Relaxed structures from a DFT study of these cases:
- MoO2Cl2 adsorbed on a full inhibitor layer of ethanol (bound by EtOH + OH* → C2H5O* + H2O; 5.9 per nm²) on amorphous HfO2 with 6.7 OH per nm²
- the reaction [C2H5O]* + MoO2Cl2 → Cl* + [C2H5O]MoO2Cl at a full inhibitor layer of ethanol (bound by EtOH + OH* → C2H5O* + H2O; 5.9 per nm²) on amorphous HfO2 with 6.7 OH per nm²
- the reaction MoO2Cl2 → MoO2Cl* + Cl* at a full inhibitor layer of ethanol (bound by EtOH + OH* → C2H5O* + H2O; 5.9 per nm²) on amorphous HfO2 with 6.7 OH per nm²
- the reaction O-H* + MoO2Cl2 → O-MoO2Cl* + HCl at a full inhibitor layer of ethanol (bound by EtOH + OH* → C2H5O* + H2O; 5.9 per nm²) on amorphous HfO2 with 6.7 OH per nm²
- MoO2Cl2 adsorbed on a full inhibitor layer of ethanol (bound by EtOH + OH* → C2H5O* + H2O; 5.9 per nm²), less one molecule per cell, on amorphous HfO2 with 6.7 OH per nm²
- the reaction MoO2Cl2 → MoO2Cl* + Cl* at a full inhibitor layer of ethanol (bound by EtOH + OH* → C2H5O* + H2O; 5.9 per nm²), less one molecule per cell, on amorphous HfO2 with 6.7 OH per nm²
- the reaction [C2H5O]* + MoO2Cl2 → Cl* + [C2H5O]MoO2Cl at a full inhibitor layer of ethanol (bound by EtOH + OH* → C2H5O* + H2O; 5.9 per nm²), less one molecule per cell, on amorphous HfO2 with 6.7 OH per nm²
- the reaction O-H* + MoO2Cl2 → O-MoO2Cl* + HCl at a full inhibitor layer of ethanol (bound by EtOH + OH* → C2H5O* + H2O; 5.9 per nm²), less one molecule per cell, on amorphous HfO2 with 6.7 OH per nm²

They can include metastable forms and reference structures, such as a clean host or a free molecule. Learned potentials proposed many of the starting structures, and made any amorphous part.

A slab (C12Cl2H38Hf28MoO65), relaxed in r2SCAN+rVV10 with the first 49 atoms held:
146
Lattice="11.0452 0 0 -0.3012 10.8186 0 0 0 30" pbc="T T F"
H 3.936 6.808 6
O 4.147 7.473 6.655
H 0.503 1.544 7.021
H 2.618 3.776 7.005
O 1.034 0.885 7.479
O 1.971 3.436 7.627
H 6.892 8.544 7.691
O 1.544 9.102 7.87
O 9.528 8.735 8.066
Hf 3.057 7.979 8.209
H 4.377 10.627 8.22
O 2.018 6.307 8.3
O 4.565 9.685 8.312
O 6.901 8.257 8.61
Hf -0.088 9.996 8.559
O 10.165 4.413 8.75
Hf 2.333 1.742 8.914
O 4.261 1.958 8.916
Hf 1.026 4.792 8.981
H 6.879 6.044 8.958
O 9.872 0.572 9.287
O 6.962 5.309 9.578
O 7.571 2.533 9.751
Hf 8.725 8.243 9.782
O 1.72 0.124 9.932
Hf 5.617 9.168 10.042
O 1.548 3.061 10.13
Hf 8.717 4.309 10.109
O 3.958 7.954 10.117
Hf 5.618 2.347 10.356
O 9.403 6.454 10.389
O 10.53 9.066 10.431
O 5.564 0.263 10.567
Hf 8.797 1.012 10.78
O 7.66 9.826 10.836
O 0.983 5.385 10.872
O 5.046 4.194 10.951
O 6.887 7.56 10.973
O 9.74 2.813 11.216
Hf 6.206 5.764 11.69
O 1.466 8.172 11.661
Hf 0.733 10.249 11.7
Hf -0.152 6.857 11.828
Hf 0.517 3.438 11.92
O 7.726 4.499 11.956
O 4.279 2.079 12.061
O 6.846 1.814 12.203
Hf 3.387 7.977 12.179
O 5.192 9.052 12.168
O 9.94 0.165 12.28
O 0.975 1.481 12.318
O 4.185 6.117 12.356
O 2.753 10.177 12.537
Hf 5.165 0.298 12.634
O 10.29 5.049 12.596
Hf 4.031 3.955 12.839
O 9.416 8.08 12.802
Hf 7.409 8.73 12.757
O 2.065 3.967 13.171
O 6.765 6.945 13.508
O 6.668 10.457 13.523
Hf 7.487 3.124 13.597
O 5.816 4.297 13.611
O 0.388 9.916 13.74
Hf 10.804 1.093 13.949
O 0.377 6.891 13.93
O -0.063 3.158 14.16
O 3.033 8.101 14.223
O 8.864 1.681 14.275
O 4.415 0.092 14.493
Hf 10.244 5.141 14.58
Hf 2.24 10.099 14.736
O 8.297 4.682 14.83
Hf 10.208 8.542 14.768
O 3.849 2.803 14.921
O 8.081 8.896 14.861
O 1.609 1.196 14.97
O 6.529 1.874 15.012
H 5.736 4.888 14.952
O 3.225 5.183 15.12
Hf 7.856 0.164 15.212
Hf 1.855 3.324 15.178
Hf 1.98 6.781 15.347
Hf 7.44 6.628 15.394
O 9.469 6.817 15.624
O 9.772 10.628 15.674
O 0.767 5.055 15.805
O 1.03 8.616 15.844
O 5.847 5.35 15.863
Hf 4.84 1.43 15.965
O 5.961 10.64 16.546
H 5.621 9.743 16.652
O 3.077 10.803 16.674
O -0.019 2.128 16.773
Hf 4.207 4.833 16.968
O 6.838 7.508 17.045
H 7.798 3.529 17.114
O 3.088 6.689 17.121
O 8.439 1.146 17.164
O 2.518 3.534 17.217
Mo 10.114 0.829 17.412
O 5.189 2.918 17.417
H 3.212 8.673 17.569
C 2.711 0.079 17.927
H 2.032 0.942 17.903
H 7.749 9.129 17.919
H 0.651 3.699 18.11
C 7.395 3.735 18.106
H 7.09 4.78 18.139
C 3.315 7.72 18.086
H 1.8 10.007 18.063
C 7.277 8.178 18.198
C 1.691 3.929 18.342
Cl 10.392 9.574 18.298
C 6.229 2.823 18.41
H 1.755 5.015 18.45
H 9.113 7.07 18.401
H 4.349 7.637 18.424
H 6.568 1.782 18.45
H 8.186 3.576 18.843
O 4.685 5.266 18.808
H 6.402 8.439 18.813
H 1.317 7.662 18.874
H 4.246 1.17 18.995
C 8.248 7.344 19.009
C 3.702 0.226 19.064
H 4.125 10.227 19.052
C 2.345 7.614 19.239
H 5.785 3.069 19.38
H 7.772 6.43 19.358
Cl 10.179 1.577 19.613
H 1.895 2.178 19.589
C 2.133 3.238 19.608
H 3.204 3.362 19.752
H 2.486 6.673 19.771
H 8.602 7.903 19.877
H 2.494 8.433 19.945
H 3.184 0.216 20.025
C 5.215 5.695 20.029
H 6.266 5.387 20.086
H 5.206 6.793 20.075
H 1.614 3.677 20.463
C 4.495 5.142 21.246
H 3.436 5.399 21.243
H 4.583 4.056 21.302
H 4.946 5.563 22.147

A slab (C12H38Hf28O63), relaxed in r2SCAN+rVV10 with the first 49 atoms held:
141
Lattice="11.0452 0 0 -0.3012 10.8186 0 0 0 30" pbc="T T F"
H 3.936 6.808 6
O 4.147 7.473 6.655
H 0.503 1.544 7.021
H 2.618 3.776 7.005
O 1.034 0.885 7.479
O 1.971 3.436 7.627
H 6.892 8.544 7.691
O 1.544 9.102 7.87
O 9.528 8.735 8.066
Hf 3.057 7.979 8.209
H 4.377 10.627 8.22
O 2.018 6.307 8.3
O 4.565 9.685 8.312
O 6.901 8.257 8.61
Hf -0.088 9.996 8.559
O 10.165 4.413 8.75
Hf 2.333 1.742 8.914
O 4.261 1.958 8.916
Hf 1.026 4.792 8.981
H 6.879 6.044 8.958
O 9.872 0.572 9.287
O 6.962 5.309 9.578
O 7.571 2.533 9.751
Hf 8.725 8.243 9.782
O 1.72 0.124 9.932
Hf 5.617 9.168 10.042
O 1.548 3.061 10.13
Hf 8.717 4.309 10.109
O 3.958 7.954 10.117
Hf 5.618 2.347 10.356
O 9.403 6.454 10.389
O 10.53 9.066 10.431
O 5.564 0.263 10.567
Hf 8.797 1.012 10.78
O 7.66 9.826 10.836
O 0.983 5.385 10.872
O 5.046 4.194 10.951
O 6.887 7.56 10.973
O 9.74 2.813 11.216
Hf 6.206 5.764 11.69
O 1.466 8.172 11.661
Hf 0.733 10.249 11.7
Hf -0.152 6.857 11.828
Hf 0.517 3.438 11.92
O 7.726 4.499 11.956
O 4.279 2.079 12.061
O 6.846 1.814 12.203
Hf 3.387 7.977 12.179
O 5.192 9.052 12.168
O 9.967 0.181 12.263
O 0.994 1.493 12.354
O 4.172 6.118 12.354
O 2.783 10.194 12.549
Hf 5.163 0.3 12.633
O 10.285 5.038 12.589
Hf 4.035 3.958 12.824
O 9.404 8.105 12.806
Hf 7.379 8.68 12.752
O 2.065 3.992 13.158
O 6.751 6.881 13.467
O 6.717 10.462 13.471
Hf 7.478 3.151 13.59
O 5.8 4.307 13.622
O 0.444 9.914 13.731
O 0.399 6.881 13.9
Hf 10.785 1.074 13.998
O -0.059 3.165 14.231
O 3.019 8.114 14.235
O 8.858 1.75 14.288
O 4.479 0.034 14.534
Hf 10.248 5.162 14.57
Hf 10.159 8.61 14.749
Hf 2.25 10.092 14.749
O 8.297 4.712 14.83
O 3.858 2.779 14.877
O 7.911 8.749 14.878
O 6.533 1.874 15.008
H 5.708 4.984 14.96
Hf 7.888 0.151 15.133
O 1.545 1.236 15.091
Hf 1.869 3.356 15.14
O 3.211 5.181 15.142
Hf 7.476 6.661 15.394
Hf 1.943 6.804 15.354
O 9.607 10.524 15.389
O 9.507 6.844 15.612
O 0.768 5.07 15.801
Hf 4.845 1.44 15.948
O 5.818 5.439 15.869
O 1.002 8.625 15.86
O 6.491 0.008 16.704
O 3.057 10.795 16.684
Hf 4.194 4.859 16.965
H 7.845 3.28 17.063
O 3.069 6.702 17.143
H 5.982 9.957 17.067
O 2.507 3.53 17.207
O 7.088 7.353 17.224
O 5.184 2.926 17.413
H 8.397 8.928 17.535
H 1.745 0.847 17.61
H 3.263 8.693 17.575
C 2.504 0.088 17.821
C 7.467 3.572 18.046
H 10.879 4.027 17.996
H 7.267 4.645 18.024
H 1.668 9.962 17.95
C 3.334 7.737 18.095
C 7.847 8.149 18.095
H 9.542 6.825 18.229
C 6.221 2.789 18.401
H 0.875 5.38 18.432
H 4.365 7.623 18.435
H 6.463 1.725 18.492
C 1.87 3.453 18.494
H 1.584 2.415 18.672
C 0.649 4.338 18.651
H 8.244 3.382 18.793
O 4.722 5.279 18.789
H 7.168 8.679 18.782
C 8.838 7.325 18.899
H 1.335 7.79 18.892
H 3.797 1.402 18.951
C 3.308 0.43 19.058
H 2.62 3.715 19.248
C 2.361 7.67 19.25
H 3.778 10.494 19.234
H 5.816 3.124 19.359
H 8.314 6.565 19.482
H 9.403 7.961 19.586
H 0.304 4.265 19.687
H 2.44 6.707 19.758
H 2.665 0.473 19.941
C 5.21 5.668 20.034
H 2.567 8.461 19.974
H 6.282 5.43 20.09
H 5.125 6.758 20.153
H 4.564 3.892 21.087
C 4.474 4.977 21.17
H 3.412 5.231 21.158
H 4.887 5.284 22.134

A slab (C12H38Hf28O63), relaxed in r2SCAN+rVV10 with the first 49 atoms held:
141
Lattice="11.0452 0 0 -0.3012 10.8186 0 0 0 30" pbc="T T F"
H 3.936 6.808 6
O 4.147 7.473 6.655
H 0.503 1.544 7.021
H 2.618 3.776 7.005
O 1.034 0.885 7.479
O 1.971 3.436 7.627
H 6.892 8.544 7.691
O 1.544 9.102 7.87
O 9.528 8.735 8.066
Hf 3.057 7.979 8.209
H 4.377 10.627 8.22
O 2.018 6.307 8.3
O 4.565 9.685 8.312
O 6.901 8.257 8.61
Hf -0.088 9.996 8.559
O 10.165 4.413 8.75
Hf 2.333 1.742 8.914
O 4.261 1.958 8.916
Hf 1.026 4.792 8.981
H 6.879 6.044 8.958
O 9.872 0.572 9.287
O 6.962 5.309 9.578
O 7.571 2.533 9.751
Hf 8.725 8.243 9.782
O 1.72 0.124 9.932
Hf 5.617 9.168 10.042
O 1.548 3.061 10.13
Hf 8.717 4.309 10.109
O 3.958 7.954 10.117
Hf 5.618 2.347 10.356
O 9.403 6.454 10.389
O 10.53 9.066 10.431
O 5.564 0.263 10.567
Hf 8.797 1.012 10.78
O 7.66 9.826 10.836
O 0.983 5.385 10.872
O 5.046 4.194 10.951
O 6.887 7.56 10.973
O 9.74 2.813 11.216
Hf 6.206 5.764 11.69
O 1.466 8.172 11.661
Hf 0.733 10.249 11.7
Hf -0.152 6.857 11.828
Hf 0.517 3.438 11.92
O 7.726 4.499 11.956
O 4.279 2.079 12.061
O 6.846 1.814 12.203
Hf 3.387 7.977 12.179
O 5.192 9.052 12.168
O 9.968 0.18 12.261
O 0.999 1.492 12.357
O 4.176 6.121 12.352
O 2.786 10.19 12.55
Hf 5.155 0.299 12.637
O 10.28 5.04 12.591
Hf 7.381 8.679 12.748
Hf 4.043 3.959 12.822
O 9.41 8.108 12.803
O 2.073 4 13.153
O 6.759 6.878 13.465
O 6.714 10.457 13.468
Hf 7.476 3.148 13.587
O 5.803 4.311 13.627
O 0.446 9.917 13.733
O 0.397 6.87 13.902
Hf 10.778 1.071 13.995
O -0.06 3.159 14.204
O 3.021 8.123 14.243
O 8.854 1.748 14.29
O 4.457 0.076 14.535
Hf 10.243 5.147 14.572
Hf 10.158 8.613 14.748
Hf 2.248 10.101 14.763
O 3.861 2.795 14.879
O 8.296 4.7 14.851
O 7.913 8.746 14.871
O 6.526 1.861 14.991
H 5.704 5.001 14.97
Hf 7.878 0.142 15.131
O 1.537 1.237 15.102
Hf 1.876 3.341 15.114
O 3.228 5.222 15.129
Hf 1.93 6.799 15.333
Hf 7.479 6.663 15.392
O 9.602 10.522 15.388
O 9.512 6.841 15.609
O 0.768 5.031 15.802
O 5.813 5.462 15.875
O 0.995 8.629 15.858
Hf 4.857 1.462 15.968
O 6.127 10.75 16.641
O 3.081 10.806 16.702
H 5.861 9.862 16.91
H 8.056 2.502 16.954
Hf 4.173 4.884 16.96
O 2.549 3.483 17.189
O 2.895 6.62 17.201
O 7.101 7.381 17.216
O 5.314 2.995 17.374
H 8.437 8.944 17.458
H 2.038 1.064 17.837
H 2.904 8.576 17.772
C 2.613 0.135 17.894
H 1.587 10.135 17.949
C 7.678 2.402 17.975
H 0.782 2.806 18.008
H 6.766 4.321 17.994
C 7.874 8.201 18.05
H 1.014 4.554 18.064
H 7.473 1.355 18.195
C 6.468 3.288 18.19
C 1.524 3.596 18.194
H 9.52 6.829 18.233
C 2.849 7.595 18.244
H 0.709 7.608 18.42
H 8.464 2.748 18.651
O 4.757 5.423 18.734
H 7.209 8.777 18.712
C 8.851 7.392 18.886
H 3.731 7.468 18.868
C 3.526 0.143 19.105
H 4.215 0.993 19.067
C 1.583 7.465 19.057
H 6.146 3.235 19.236
H 3.821 10.047 19.15
H 1.523 6.481 19.528
H 8.315 6.688 19.525
H 9.455 8.047 19.52
C 2.086 3.471 19.59
H 5.658 7.063 19.562
H 2.579 2.511 19.738
H 2.814 4.261 19.779
C 5.454 6.008 19.79
H 1.56 8.223 19.845
H 6.436 5.523 19.886
H 2.948 0.222 20.029
H 1.278 3.563 20.32
H 3.723 6.367 21.037
C 4.7 5.884 21.101
H 4.546 4.835 21.359
H 5.265 6.357 21.909

A slab (C12H38Hf28O63), relaxed in r2SCAN+rVV10 with the first 49 atoms held:
141
Lattice="11.0452 0 0 -0.3012 10.8186 0 0 0 30" pbc="T T F"
H 3.936 6.808 6
O 4.147 7.473 6.655
H 0.503 1.544 7.021
H 2.618 3.776 7.005
O 1.034 0.885 7.479
O 1.971 3.436 7.627
H 6.892 8.544 7.691
O 1.544 9.102 7.87
O 9.528 8.735 8.066
Hf 3.057 7.979 8.209
H 4.377 10.627 8.22
O 2.018 6.307 8.3
O 4.565 9.685 8.312
O 6.901 8.257 8.61
Hf -0.088 9.996 8.559
O 10.165 4.413 8.75
Hf 2.333 1.742 8.914
O 4.261 1.958 8.916
Hf 1.026 4.792 8.981
H 6.879 6.044 8.958
O 9.872 0.572 9.287
O 6.962 5.309 9.578
O 7.571 2.533 9.751
Hf 8.725 8.243 9.782
O 1.72 0.124 9.932
Hf 5.617 9.168 10.042
O 1.548 3.061 10.13
Hf 8.717 4.309 10.109
O 3.958 7.954 10.117
Hf 5.618 2.347 10.356
O 9.403 6.454 10.389
O 10.53 9.066 10.431
O 5.564 0.263 10.567
Hf 8.797 1.012 10.78
O 7.66 9.826 10.836
O 0.983 5.385 10.872
O 5.046 4.194 10.951
O 6.887 7.56 10.973
O 9.74 2.813 11.216
Hf 6.206 5.764 11.69
O 1.466 8.172 11.661
Hf 0.733 10.249 11.7
Hf -0.152 6.857 11.828
Hf 0.517 3.438 11.92
O 7.726 4.499 11.956
O 4.279 2.079 12.061
O 6.846 1.814 12.203
Hf 3.387 7.977 12.179
O 5.192 9.052 12.168
O 9.966 0.18 12.261
O 0.992 1.494 12.354
O 4.176 6.118 12.352
Hf 5.166 0.301 12.637
O 10.287 5.04 12.597
O 2.784 10.193 12.55
Hf 4.042 3.96 12.821
O 9.406 8.104 12.806
Hf 7.382 8.676 12.75
O 2.073 3.983 13.151
O 6.753 6.876 13.468
O 6.722 10.456 13.464
Hf 7.481 3.147 13.585
O 5.802 4.303 13.631
O 0.443 9.912 13.73
O 0.398 6.878 13.905
Hf 10.781 1.07 13.995
O -0.059 3.165 14.229
O 3.022 8.121 14.234
O 8.86 1.751 14.288
O 4.47 0.061 14.534
Hf 10.252 5.159 14.581
O 8.303 4.705 14.845
Hf 10.159 8.611 14.752
Hf 2.251 10.106 14.752
O 3.863 2.795 14.917
O 7.913 8.745 14.876
O 6.528 1.85 14.98
H 5.724 4.969 14.976
Hf 7.885 0.143 15.13
O 1.547 1.228 15.081
Hf 1.868 3.347 15.127
O 3.203 5.194 15.123
Hf 1.942 6.817 15.347
Hf 7.477 6.659 15.395
O 9.606 10.524 15.39
O 9.507 6.844 15.617
O 0.771 5.061 15.826
O 5.828 5.431 15.885
O 1.001 8.632 15.863
Hf 4.866 1.445 15.97
O 3.076 10.808 16.694
O 6.159 10.754 16.663
H 8.063 2.974 16.842
Hf 4.173 4.84 16.933
H 5.92 9.864 16.947
O 3.076 6.713 17.116
O 2.523 3.452 17.185
O 7.071 7.363 17.217
O 5.331 2.98 17.356
H 10.822 3.345 17.367
H 1.794 0.925 17.591
H 3.241 8.686 17.629
H 8.466 8.856 17.564
C 2.529 0.156 17.829
H 7.709 1.519 17.824
C 7.753 2.609 17.823
H 1.678 10.044 17.996
C 3.265 7.712 18.122
C 7.853 8.114 18.107
C 6.437 3.23 18.241
H 0.387 1.984 18.33
C 0.327 3.07 18.27
C 1.683 3.744 18.319
H 6.582 4.311 18.307
H 9.461 6.691 18.284
H 1.531 4.827 18.368
H 8.51 2.911 18.55
H 4.262 7.578 18.547
H 1.204 7.73 18.738
O 4.489 5.209 18.819
H 7.191 8.686 18.775
H 3.849 1.494 18.898
C 8.765 7.224 18.935
C 3.335 0.54 19.053
H 10.785 3.422 19.122
H 6.149 2.881 19.24
H 2.229 3.439 19.215
C 2.195 7.619 19.187
H 3.783 10.596 19.282
H 8.17 6.492 19.487
H 2.244 6.655 19.696
H 9.342 7.815 19.652
H 2.683 0.651 19.923
H 2.324 8.41 19.93
C 4.863 5.482 20.129
H 5.95 5.344 20.234
H 4.657 6.535 20.374
H 4.329 3.532 20.884
C 4.141 4.582 21.117
H 3.063 4.752 21.078
H 4.482 4.778 22.136

A slab (C12Cl2H38Hf28MoO65), relaxed in r2SCAN+rVV10 with the first 49 atoms held:
146
Lattice="11.0452 0 0 -0.3012 10.8186 0 0 0 30" pbc="T T F"
H 3.936 6.808 6
O 4.147 7.473 6.655
H 0.503 1.544 7.021
H 2.618 3.776 7.005
O 1.034 0.885 7.479
O 1.971 3.436 7.627
H 6.892 8.544 7.691
O 1.544 9.102 7.87
O 9.528 8.735 8.066
Hf 3.057 7.979 8.209
H 4.377 10.627 8.22
O 2.018 6.307 8.3
O 4.565 9.685 8.312
O 6.901 8.257 8.61
Hf -0.088 9.996 8.559
O 10.165 4.413 8.75
Hf 2.333 1.742 8.914
O 4.261 1.958 8.916
Hf 1.026 4.792 8.981
H 6.879 6.044 8.958
O 9.872 0.572 9.287
O 6.962 5.309 9.578
O 7.571 2.533 9.751
Hf 8.725 8.243 9.782
O 1.72 0.124 9.932
Hf 5.617 9.168 10.042
O 1.548 3.061 10.13
Hf 8.717 4.309 10.109
O 3.958 7.954 10.117
Hf 5.618 2.347 10.356
O 9.403 6.454 10.389
O 10.53 9.066 10.431
O 5.564 0.263 10.567
Hf 8.797 1.012 10.78
O 7.66 9.826 10.836
O 0.983 5.385 10.872
O 5.046 4.194 10.951
O 6.887 7.56 10.973
O 9.74 2.813 11.216
Hf 6.206 5.764 11.69
O 1.466 8.172 11.661
Hf 0.733 10.249 11.7
Hf -0.152 6.857 11.828
Hf 0.517 3.438 11.92
O 7.726 4.499 11.956
O 4.279 2.079 12.061
O 6.846 1.814 12.203
Hf 3.387 7.977 12.179
O 5.192 9.052 12.168
O 9.963 0.181 12.269
O 1.002 1.496 12.34
O 4.184 6.125 12.358
O 10.267 5.043 12.575
O 2.812 10.207 12.563
Hf 5.136 0.285 12.658
Hf 7.381 8.669 12.74
Hf 4.028 3.953 12.812
O 9.422 8.113 12.771
O 2.058 4.04 13.145
O 6.78 6.869 13.442
O 6.695 10.434 13.486
Hf 7.437 3.168 13.587
O 5.782 4.284 13.653
O 0.456 9.943 13.72
O 0.399 6.873 13.879
Hf 10.792 1.098 13.976
O -0.073 3.173 14.18
O 3.014 8.135 14.242
O 8.835 1.756 14.28
O 4.491 0.108 14.607
Hf 10.23 5.153 14.554
Hf 10.179 8.605 14.712
O 3.815 2.813 14.779
O 8.269 4.732 14.836
O 7.972 8.734 14.841
Hf 2.264 10.109 14.76
H 5.497 5.349 14.954
Hf 7.92 0.14 15.119
O 1.53 1.279 15.068
Hf 1.861 3.386 15.11
O 6.518 1.687 15.219
O 3.196 5.259 15.153
Hf 1.899 6.822 15.338
Hf 7.523 6.688 15.412
O 9.664 10.547 15.421
O 9.568 6.847 15.585
O 0.739 5.038 15.793
O 5.665 5.809 15.818
O 0.971 8.652 15.821
Hf 4.7 1.59 16.03
O 3.256 0.009 16.677
H 8.136 3.275 16.666
H 10.197 0.047 16.976
Hf 4.136 5.071 17.014
O 7.168 10.229 17.035
O 5.357 3.344 17.136
O 2.602 3.503 17.17
O 2.715 6.681 17.252
O 7.396 7.062 17.34
H 1.631 0.986 17.451
H 7.775 1.828 17.621
C 7.792 2.916 17.635
H 1.301 10.072 17.62
C 2.251 0.127 17.697
H 0.867 4.34 17.926
O 5.392 0.867 18.03
C 6.477 3.543 18.031
H 8.973 8.243 17.966
H 2.683 8.58 18.004
H 6.647 4.618 18.104
H 0.348 7.655 18.111
H 1.024 2.595 18.158
C 1.568 3.543 18.192
H 9.654 5.865 18.228
Cl 10.177 0.361 18.292
C 8.257 7.499 18.349
H 8.531 3.206 18.387
C 2.486 7.57 18.357
Mo 6.106 10.338 18.445
O 5.141 8.962 18.514
O 4.677 5.595 18.792
C 1.083 7.436 18.887
H 6.17 3.189 19.021
C 9.012 6.34 18.975
C 2.767 0.246 19.115
H 3.221 7.336 19.125
H 7.668 8.004 19.135
H 3.37 1.139 19.262
H 0.904 6.428 19.266
H 8.318 5.59 19.358
H 3.061 10.197 19.406
C 2.117 3.782 19.576
H 2.546 4.779 19.661
H 0.927 8.143 19.706
H 1.901 0.305 19.779
H 2.889 3.059 19.839
H 6.389 5.942 19.834
H 9.636 6.685 19.801
C 5.306 6.072 19.947
H 5.132 7.15 20.044
H 1.304 3.694 20.301
Cl 7.053 10.694 20.471
H 4.98 4.273 21.097
C 4.837 5.351 21.197
H 3.781 5.539 21.395
H 5.411 5.696 22.059

A slab (C12ClH37Hf28MoO65), relaxed in r2SCAN+rVV10 with the first 49 atoms held:
144
Lattice="11.0452 0 0 -0.3012 10.8186 0 0 0 30" pbc="T T F"
H 3.936 6.808 6
O 4.147 7.473 6.655
H 0.503 1.544 7.021
H 2.618 3.776 7.005
O 1.034 0.885 7.479
O 1.971 3.436 7.627
H 6.892 8.544 7.691
O 1.544 9.102 7.87
O 9.528 8.735 8.066
Hf 3.057 7.979 8.209
H 4.377 10.627 8.22
O 2.018 6.307 8.3
O 4.565 9.685 8.312
O 6.901 8.257 8.61
Hf -0.088 9.996 8.559
O 10.165 4.413 8.75
Hf 2.333 1.742 8.914
O 4.261 1.958 8.916
Hf 1.026 4.792 8.981
H 6.879 6.044 8.958
O 9.872 0.572 9.287
O 6.962 5.309 9.578
O 7.571 2.533 9.751
Hf 8.725 8.243 9.782
O 1.72 0.124 9.932
Hf 5.617 9.168 10.042
O 1.548 3.061 10.13
Hf 8.717 4.309 10.109
O 3.958 7.954 10.117
Hf 5.618 2.347 10.356
O 9.403 6.454 10.389
O 10.53 9.066 10.431
O 5.564 0.263 10.567
Hf 8.797 1.012 10.78
O 7.66 9.826 10.836
O 0.983 5.385 10.872
O 5.046 4.194 10.951
O 6.887 7.56 10.973
O 9.74 2.813 11.216
Hf 6.206 5.764 11.69
O 1.466 8.172 11.661
Hf 0.733 10.249 11.7
Hf -0.152 6.857 11.828
Hf 0.517 3.438 11.92
O 7.726 4.499 11.956
O 4.279 2.079 12.061
O 6.846 1.814 12.203
Hf 3.387 7.977 12.179
O 5.192 9.052 12.168
O 9.977 0.183 12.25
O 1.007 1.499 12.337
O 4.186 6.124 12.36
O 10.264 5.043 12.572
O 2.821 10.206 12.565
Hf 5.139 0.283 12.661
Hf 7.377 8.665 12.744
Hf 4.031 3.953 12.811
O 9.418 8.116 12.78
O 2.061 4.038 13.147
O 6.782 6.859 13.441
O 6.699 10.433 13.489
Hf 7.445 3.172 13.577
O 5.781 4.277 13.659
O 0.466 9.934 13.713
O 0.41 6.863 13.874
Hf 10.783 1.094 13.971
O -0.075 3.175 14.182
O 3.017 8.133 14.242
O 8.825 1.762 14.273
O 4.487 0.098 14.623
Hf 10.236 5.156 14.552
Hf 10.174 8.62 14.717
O 3.819 2.811 14.79
O 8.275 4.732 14.835
Hf 2.256 10.107 14.759
O 7.94 8.718 14.859
H 5.519 5.33 14.955
Hf 7.937 0.13 15.126
O 1.529 1.284 15.054
Hf 1.86 3.382 15.106
O 6.519 1.67 15.246
O 3.197 5.252 15.157
Hf 1.903 6.821 15.335
O 9.645 10.536 15.335
Hf 7.531 6.686 15.414
O 9.572 6.849 15.582
O 0.742 5.035 15.801
O 5.678 5.794 15.821
O 0.974 8.645 15.822
Hf 4.697 1.581 16.033
H 8.152 3.291 16.638
O 3.189 0.021 16.692
Hf 4.148 5.059 17.006
O 5.375 3.331 17.143
O 7.259 10.269 17.102
O 2.606 3.497 17.18
O 2.759 6.698 17.242
H 1.499 0.937 17.418
O 7.419 7.046 17.356
H 7.834 1.83 17.581
C 7.829 2.919 17.608
H 1.261 10.025 17.643
C 2.165 0.117 17.694
H 0.862 4.322 17.923
H 9.016 8.231 17.919
H 2.806 8.621 17.936
O 5.387 0.854 18.041
C 6.504 3.524 18.024
H 6.671 4.599 18.108
H 9.732 5.867 18.149
H 1.06 2.588 18.205
C 1.582 3.549 18.206
H 0.458 7.749 18.167
C 8.318 7.483 18.331
C 2.602 7.624 18.326
H 8.567 3.226 18.356
Mo 6.219 10.447 18.518
O 4.703 5.573 18.787
O 5.352 9.032 18.806
C 9.107 6.326 18.92
C 1.218 7.533 18.919
H 6.214 3.157 19.015
C 2.695 0.305 19.098
H 3.363 7.396 19.069
H 7.758 7.981 19.141
H 3.272 1.223 19.193
H 8.431 5.567 19.317
H 1.035 6.536 19.322
H 3.031 10.289 19.4
C 2.13 3.839 19.582
H 2.547 4.843 19.636
H 9.752 6.669 19.731
H 1.112 8.256 19.733
H 1.85 0.359 19.789
H 6.44 5.917 19.789
H 2.912 3.137 19.869
C 5.358 6.013 19.942
H 5.164 7.08 20.095
H 1.318 3.765 20.31
Cl 7.651 0.236 20.389
H 5.112 4.157 21.025
C 4.946 5.226 21.173
H 3.892 5.378 21.41
H 5.536 5.549 22.033
